Relaxed structures: Pnma GeSe(001) on I-42d CuGaS2(110)

2 cells of GeSe(001) on 2 of CuGaS2(110), with [010] along [1-10]; the film is strained by −0.9% and −4.0% in the plane and +3.1% along its normal. The learned potential PET-MAD placed the film on the substrate, for up to three pairs of terminations. DFT then relaxed up to 6 Å on each side of the interface, with the rest of the substrate held and the rest of the film rigid, and the same atoms of each slab alone.

The interface (24 Cu, 24 Ga, 40 Ge, 48 S and 40 Se atoms), relaxed in r2SCAN+rVV10:
176
Lattice="4.3727 6.0972 0 -8.5019 6.0972 0 0 0 60.48" pbc="T T F"
S -3.189 2.337 6.799
S -5.254 8.434 6.799
S -7.486 5.406 7.123
S -1.048 5.406 7.123
Ga -5.573 6.471 7.644
Ga 0.864 6.471 7.644
Cu -1.369 3.237 7.652
Cu -3.434 9.334 7.652
Cu -6.149 8.968 8.82
Cu 0.289 8.968 8.82
S 0.088 2.283 9.031
S -4.242 5.25 8.998
S 2.195 5.25 8.998
Ga -2.126 6.092 8.996
Ga 4.312 6.092 8.996
S -1.976 8.38 9.031
S -3.174 2.287 10.865
Ga -1.013 3.061 10.875
S -7.455 5.346 10.882
S -1.018 5.346 10.882
Cu -5.294 6.093 10.86
Cu 1.143 6.093 10.86
S -5.239 8.384 10.865
Ga -3.078 9.158 10.875
S -4.22 5.337 12.749
S 2.218 5.337 12.749
Cu 0 0 12.751
S 0.029 2.285 12.752
Ga -4.251 3.049 12.751
Ga 2.186 3.049 12.751
Cu -2.065 6.097 12.751
S -2.035 8.382 12.752
S -3.187 2.288 14.628
Cu -1.032 3.049 14.627
S -1.003 5.334 14.625
Ga -5.283 6.097 14.627
Ga 1.154 6.097 14.627
S -5.252 8.385 14.628
Cu -3.097 9.146 14.627
S -3.067 11.431 14.625
Ga 0 0 16.502
S 0.031 2.288 16.5
Cu -4.251 3.049 16.502
Cu 2.186 3.049 16.502
S -4.221 5.334 16.504
S 2.216 5.334 16.504
Ga -2.065 6.097 16.502
S -2.033 8.385 16.5
Ga -1.032 3.049 18.378
S -7.438 5.337 18.38
S -1.001 5.337 18.38
Cu -5.283 6.097 18.378
Cu 1.154 6.097 18.378
S -5.254 8.382 18.376
S 1.183 8.382 18.376
Ga -3.097 9.146 18.378
Cu 0 0 20.254
S 0.029 2.285 20.256
Ga -4.251 3.049 20.254
Ga 2.186 3.049 20.254
S -4.22 5.337 20.252
S 2.218 5.337 20.252
Cu -2.065 6.097 20.254
S -2.035 8.382 20.256
S -3.187 2.288 22.131
Cu -1.032 3.049 22.13
S -1.003 5.334 22.128
Ga -5.283 6.097 22.13
Ga 1.154 6.097 22.13
S -5.252 8.385 22.131
Cu -3.097 9.146 22.13
S -3.067 11.431 22.128
Ga 0.004 0.009 23.997
S 0.009 2.296 24.008
Cu 2.166 3.046 24.009
S -4.21 5.331 24.013
S 2.218 5.339 24.023
Ga -2.056 6.109 24.004
S -2.042 8.395 24.002
Cu 0.119 9.14 24.016
Ga -1.109 3.026 25.89
S -0.965 5.318 25.861
S -7.403 5.357 25.861
S -5.246 8.344 25.863
S 1.142 8.304 25.887
Ga -3.099 9.162 25.896
Cu -5.202 6.037 25.959
Cu 1.27 5.97 26.064
Ga 1.918 3.425 27.224
Cu 4.041 6.29 27.293
Cu -2.282 6.141 27.509
Ga -4.361 3.175 27.632
S -0.001 2.367 27.781
S -2.112 8.416 27.78
S -4.337 5.372 27.931
S 2.194 5.406 28.08
Ge -1.49 5.642 29.724
Ge 0.732 8.616 29.981
Se -1.727 3.508 31.108
Se -3.256 6.902 31.092
Se -1.061 9.92 31.121
Se 0.437 6.534 31.227
Ge 0.413 1.941 31.685
Ge 2.578 5.056 31.657
Ge -3.912 5.087 32.763
Ge -1.758 8.093 32.79
Se 1.146 3.742 33.316
Se -5.947 6.513 33.416
Se 3.353 6.79 33.365
Se -3.76 9.567 33.422
Ge -0.922 5.217 33.985
Ge 1.286 8.265 33.969
Ge -5.116 8.232 35.123
Ge -2.931 11.275 35.132
Se -1.713 3.483 35.674
Se 0.477 6.532 35.654
Se -3.107 6.791 35.804
Se -0.92 9.84 35.804
Ge 0.297 2.045 36.291
Ge 2.484 5.094 36.291
Ge -3.955 5.093 37.505
Ge -1.768 8.142 37.505
Se 1.144 3.745 37.992
Se 3.33 6.793 37.992
Se -5.956 6.513 38.166
Se -3.77 9.562 38.166
Ge -0.862 5.159 38.644
Ge 1.324 8.207 38.644
Ge -5.111 8.211 39.864
Ge -2.925 11.26 39.864
Se -1.705 3.463 40.345
Se 0.481 6.512 40.345
Se -3.107 6.791 40.518
Se -0.92 9.84 40.518
Ge 0.297 2.045 41.005
Ge 2.484 5.094 41.005
Ge -3.955 5.093 42.219
Ge -1.768 8.142 42.219
Se 1.144 3.745 42.706
Se 3.33 6.793 42.706
Se -5.956 6.513 42.88
Se -3.77 9.562 42.88
Ge -0.862 5.159 43.358
Ge 1.324 8.207 43.358
Ge -5.111 8.211 44.579
Ge -2.925 11.26 44.579
Se -1.705 3.463 45.059
Se 0.481 6.512 45.059
Se -3.107 6.791 45.232
Se -0.92 9.84 45.232
Ge 0.297 2.045 45.719
Ge 2.484 5.094 45.719
Ge -3.955 5.093 46.933
Ge -1.768 8.142 46.933
Se 1.144 3.745 47.42
Se 3.33 6.793 47.42
Se -5.956 6.513 47.595
Se -3.77 9.562 47.595
Ge -0.851 5.17 48.131
Ge 1.335 8.219 48.131
Ge -5.145 8.242 49.285
Ge -2.959 11.29 49.285
Se -1.683 3.461 49.823
Se 0.504 6.509 49.823
Se -3.125 6.795 49.976
Se -0.939 9.844 49.976
Ge 0.318 2.028 50.565
Ge 2.505 5.076 50.565
Ge -3.909 5.051 51.634
Ge -1.723 8.099 51.634
Se 1.015 3.838 52.225
Se -5.978 6.527 52.234
Se 3.201 6.887 52.225
Se -3.792 9.575 52.234
Ge -5.719 8.65 53.58
Ge -3.532 11.699 53.58

The strained slab of Pnma GeSe(001) alone (40 Ge and 40 Se atoms), relaxed in r2SCAN+rVV10:
80
Lattice="4.3727 6.0972 0 -8.5019 6.0972 0 0 0 38.4" pbc="T T F"
Ge -1.468 5.616 7.288
Ge 0.718 8.665 7.288
Se -3.26 6.899 8.614
Se -1.075 9.948 8.614
Se -1.749 3.509 8.669
Se 0.437 6.558 8.669
Ge 0.348 2.006 9.214
Ge 2.534 5.054 9.214
Ge -3.949 5.085 10.29
Ge -1.762 8.133 10.29
Se 1.138 3.747 10.886
Se 3.325 6.795 10.886
Se -5.954 6.521 10.986
Se -3.768 9.57 10.986
Ge -0.917 5.22 11.524
Ge 1.27 8.268 11.524
Ge -5.122 8.232 12.695
Ge -2.935 11.28 12.694
Se -1.723 3.49 13.218
Se 0.463 6.538 13.218
Se -3.122 6.799 13.399
Se -0.936 9.848 13.399
Ge 0.282 2.054 13.887
Ge 2.468 5.102 13.887
Ge -3.97 5.101 15.101
Ge -1.784 8.15 15.101
Se 1.128 3.753 15.588
Se 3.314 6.802 15.588
Se -5.971 6.522 15.762
Se -3.785 9.57 15.762
Ge -0.877 5.167 16.24
Ge 1.309 8.216 16.24
Ge -5.127 8.22 17.46
Ge -2.941 11.268 17.46
Se -1.721 3.472 17.941
Se 0.466 6.52 17.941
Se -3.122 6.799 18.113
Se -0.936 9.848 18.113
Ge 0.282 2.054 18.601
Ge 2.468 5.102 18.601
Ge -3.97 5.101 19.815
Ge -1.784 8.15 19.815
Se 1.128 3.753 20.302
Se 3.314 6.802 20.302
Se -5.971 6.522 20.476
Se -3.785 9.57 20.476
Ge -0.877 5.167 20.954
Ge 1.309 8.216 20.954
Ge -5.127 8.22 22.174
Ge -2.941 11.268 22.174
Se -1.721 3.472 22.654
Se 0.466 6.52 22.654
Se -3.122 6.799 22.827
Se -0.936 9.848 22.827
Ge 0.282 2.054 23.315
Ge 2.468 5.102 23.315
Ge -3.97 5.101 24.529
Ge -1.784 8.15 24.529
Se 1.128 3.753 25.016
Se 3.314 6.802 25.016
Se -5.971 6.522 25.19
Se -3.785 9.57 25.19
Ge -0.866 5.178 25.727
Ge 1.32 8.227 25.727
Ge -5.161 8.25 26.881
Ge -2.975 11.299 26.881
Se -1.698 3.469 27.418
Se 0.488 6.518 27.418
Se -3.141 6.804 27.572
Se -0.954 9.852 27.572
Ge 0.303 2.036 28.16
Ge 2.489 5.085 28.16
Ge -3.925 5.059 29.23
Ge -1.738 8.107 29.23
Se 0.999 3.846 29.821
Se -5.994 6.535 29.83
Se 3.186 6.895 29.821
Se -3.807 9.584 29.83
Ge -5.734 8.659 31.176
Ge -3.548 11.707 31.176
